Relaxed structures: R-3m NaInSe2(01-12) on P63/mmc GaS(0001)

3 cells of NaInSe2(01-12) on 8 of GaS(0001), with [01-1-1] along [11-20]; the film is strained by +3.8% and −1.6% in the plane and −0.9% along its normal. The learned potential PET-MAD placed the film on the substrate, for up to three pairs of terminations. DFT then relaxed up to 6 Å on each side of the interface, with the rest of the substrate held and the rest of the film rigid, and the same atoms of each slab alone.

The interface (48 Ga, 21 In, 21 Na, 48 S and 42 Se atoms), relaxed in r2SCAN+rVV10:
180
Lattice="7.1568 0 0 0 12.3959 0 0 0 60.48" pbc="T T F"
S 0 2.069 7.266
S 3.579 2.069 7.266
S 1.789 5.168 7.266
S 5.368 5.168 7.266
S 0 8.267 7.266
S 3.579 8.267 7.266
S 1.789 11.366 7.266
S 5.368 11.366 7.266
Ga 1.789 1.036 8.346
Ga 5.368 1.036 8.346
Ga 0 4.135 8.346
Ga 3.578 4.135 8.346
Ga 1.789 7.234 8.346
Ga 5.368 7.234 8.346
Ga 0 10.333 8.346
Ga 3.578 10.333 8.346
Ga 1.791 1.032 10.792
Ga 5.37 1.032 10.792
Ga 0.002 4.131 10.792
Ga 3.58 4.131 10.792
Ga 1.791 7.23 10.792
Ga 5.37 7.23 10.792
Ga 0.002 10.329 10.792
Ga 3.58 10.329 10.792
S 0 2.066 11.868
S 3.578 2.066 11.868
S 1.789 5.165 11.868
S 5.368 5.165 11.868
S 0 8.264 11.868
S 3.578 8.264 11.868
S 1.789 11.363 11.868
S 5.368 11.363 11.868
S 1.789 1.033 15.019
S 5.368 1.033 15.019
S 0 4.132 15.019
S 3.578 4.132 15.019
S 1.789 7.231 15.019
S 5.368 7.231 15.019
S 0 10.33 15.019
S 3.578 10.33 15.019
Ga 0 2.066 16.093
Ga 3.578 2.066 16.093
Ga 1.789 5.165 16.093
Ga 5.368 5.165 16.093
Ga 0 8.264 16.093
Ga 3.578 8.264 16.093
Ga 1.789 11.363 16.093
Ga 5.368 11.363 16.093
Ga 0 2.066 18.53
Ga 3.578 2.066 18.53
Ga 1.789 5.165 18.53
Ga 5.368 5.165 18.53
Ga 0 8.264 18.53
Ga 3.578 8.264 18.53
Ga 1.789 11.363 18.53
Ga 5.368 11.363 18.53
S 1.789 1.033 19.604
S 5.368 1.033 19.604
S 0 4.132 19.604
S 3.578 4.132 19.604
S 1.789 7.231 19.604
S 5.368 7.231 19.604
S 0 10.33 19.604
S 3.578 10.33 19.604
S 0 2.066 22.755
S 3.578 2.066 22.755
S 1.789 5.165 22.755
S 5.368 5.165 22.755
S 0 8.264 22.755
S 3.578 8.264 22.755
S 1.789 11.363 22.755
S 5.368 11.363 22.755
Ga 1.793 1.03 23.822
Ga 5.366 1.036 23.829
Ga 0.003 4.137 23.82
Ga 3.573 4.13 23.819
Ga 1.791 7.231 23.831
Ga 5.366 7.234 23.83
Ga 0.001 10.331 23.838
Ga 3.577 10.331 23.832
Ga 0.009 4.138 26.249
Ga 3.562 4.123 26.246
Ga 1.8 1.027 26.254
Ga 5.37 1.04 26.264
Ga 1.792 7.229 26.273
Ga 5.367 7.23 26.269
Ga 3.579 10.334 26.276
Ga 7.153 10.324 26.286
S 0.018 2.074 27.302
S 3.576 2.066 27.343
S 5.353 5.145 27.299
S 1.792 5.161 27.349
S 0.002 8.25 27.349
S 5.365 11.377 27.344
S 3.58 8.264 27.357
S 1.789 11.364 27.356
Se 6.078 1.597 30.591
Se 6.234 5.747 30.572
Se 6.175 9.856 30.563
In 6.731 3.634 32.072
Na 3.655 5.415 32.132
In 6.756 7.783 32.078
In 6.698 11.906 32.057
Na 3.615 1.284 32.205
Na 3.651 9.535 32.164
Se 1.113 0.858 33.687
Se 1.149 4.968 33.713
Se 1.146 9.123 33.721
Se 4.877 3.271 33.933
Se 4.886 7.386 33.921
Se 4.873 11.512 33.938
In 6.114 1.117 35.409
Na 2.437 3.069 35.437
In 6.123 5.25 35.407
Na 2.438 7.193 35.42
In 6.117 9.378 35.411
Na 2.425 11.343 35.42
Se 0 3.123 36.995
Se 0 7.255 36.995
Se 0 11.387 36.995
Se 3.929 1.105 37.074
Se 3.929 5.237 37.074
Se 3.929 9.368 37.074
Na 1.428 1.081 38.656
In 5.007 3.146 38.655
Na 1.428 5.213 38.656
In 5.007 7.278 38.655
Na 1.428 9.345 38.656
In 5.007 11.41 38.655
Se 6.085 1.057 40.236
Se 6.085 5.189 40.236
Se 6.085 9.321 40.236
Se 2.857 3.171 40.316
Se 2.857 7.303 40.316
Se 2.857 11.434 40.316
In 3.935 1.08 41.896
Na 0.356 3.146 41.897
In 3.935 5.212 41.896
Na 0.356 7.279 41.897
In 3.935 9.344 41.896
Na 0.356 11.411 41.897
Se 5.013 3.123 43.478
Se 5.013 7.255 43.478
Se 5.013 11.387 43.478
Se 1.785 1.105 43.557
Se 1.785 5.237 43.557
Se 1.785 9.368 43.557
Na 6.44 1.081 45.139
In 2.862 3.146 45.137
Na 6.44 5.213 45.139
In 2.862 7.278 45.137
Na 6.44 9.345 45.139
In 2.862 11.41 45.137
Se 3.94 1.057 46.719
Se 3.94 5.189 46.719
Se 3.94 9.321 46.719
Se 0.713 3.171 46.798
Se 0.713 7.303 46.798
Se 0.713 11.434 46.798
In 1.743 1.036 48.385
Na 5.43 3.203 48.362
In 1.743 5.168 48.385
Na 5.43 7.335 48.362
In 1.743 9.3 48.385
Na 5.43 11.467 48.362
Se 2.982 3.01 49.855
Se 2.982 7.142 49.855
Se 2.982 11.274 49.855
Se 6.727 1.299 50.082
Se 6.727 5.431 50.082
Se 6.727 9.562 50.082
Na 4.2 0.867 51.578
Na 4.2 4.999 51.578
Na 4.2 9.131 51.578
In 1.145 2.63 51.739
In 1.145 6.762 51.739
In 1.145 10.894 51.739
Se 1.733 0.545 53.237
Se 1.733 4.677 53.237
Se 1.733 8.809 53.237

The strained slab of R-3m NaInSe2(01-12) alone (21 In, 21 Na and 42 Se atoms), relaxed in r2SCAN+rVV10:
84
Lattice="7.1568 0 0 0 12.3959 0 0 0 35.84" pbc="T T F"
Se 6.138 1.607 6.578
Se 6.14 5.738 6.578
Se 6.14 9.87 6.578
In 6.704 3.649 8.074
In 6.704 7.781 8.074
In 6.703 11.914 8.073
Na 3.639 1.28 8.227
Na 3.64 5.412 8.225
Na 3.64 9.544 8.225
Se 1.122 0.834 9.725
Se 1.123 4.965 9.726
Se 1.123 9.097 9.726
Se 4.876 3.254 9.959
Se 4.876 7.386 9.959
Se 4.876 11.518 9.96
In 6.119 1.105 11.436
In 6.119 5.237 11.435
Na 2.427 7.188 11.449
In 6.119 9.369 11.436
Na 2.426 11.32 11.447
Na 2.428 3.058 11.451
Se 7.154 3.107 13.021
Se 7.154 7.239 13.021
Se 7.154 11.37 13.021
Se 3.927 1.088 13.1
Se 3.927 5.22 13.1
Se 3.927 9.352 13.1
Na 1.426 1.064 14.681
In 5.004 3.13 14.68
Na 1.426 5.196 14.681
In 5.004 7.262 14.68
Na 1.426 9.328 14.681
In 5.004 11.393 14.68
Se 6.082 1.04 16.262
Se 2.855 3.154 16.341
Se 6.082 5.173 16.262
Se 2.855 7.286 16.341
Se 6.082 9.305 16.262
Se 2.855 11.418 16.341
In 3.932 1.064 17.922
Na 0.353 3.13 17.923
In 3.932 5.196 17.922
Na 0.353 7.262 17.923
In 3.932 9.328 17.922
Na 0.353 11.394 17.923
Se 5.01 3.107 19.503
Se 5.01 7.239 19.503
Se 5.01 11.37 19.503
Se 1.783 1.088 19.583
Se 1.783 5.22 19.583
Se 1.783 9.352 19.583
Na 6.438 1.064 21.164
In 2.86 3.13 21.163
Na 6.438 5.196 21.164
In 2.86 7.262 21.163
Na 6.438 9.328 21.164
In 2.86 11.393 21.163
Se 3.938 1.04 22.745
Se 3.938 5.173 22.745
Se 3.938 9.305 22.745
Se 0.711 3.154 22.824
Se 0.711 7.286 22.824
Se 0.711 11.418 22.824
In 1.741 1.019 24.411
Na 5.427 3.187 24.388
In 1.741 5.151 24.411
Na 5.427 7.319 24.388
In 1.741 9.283 24.411
Na 5.427 11.451 24.388
Se 2.98 2.994 25.881
Se 2.98 7.126 25.881
Se 2.98 11.258 25.881
Se 6.724 1.282 26.107
Se 6.724 5.414 26.107
Se 6.724 9.546 26.107
Na 4.198 0.851 27.604
Na 4.198 4.983 27.604
Na 4.198 9.115 27.604
In 1.143 2.614 27.764
In 1.143 6.746 27.764
In 1.143 10.878 27.764
Se 1.73 0.529 29.263
Se 1.73 4.661 29.263
Se 1.73 8.793 29.263
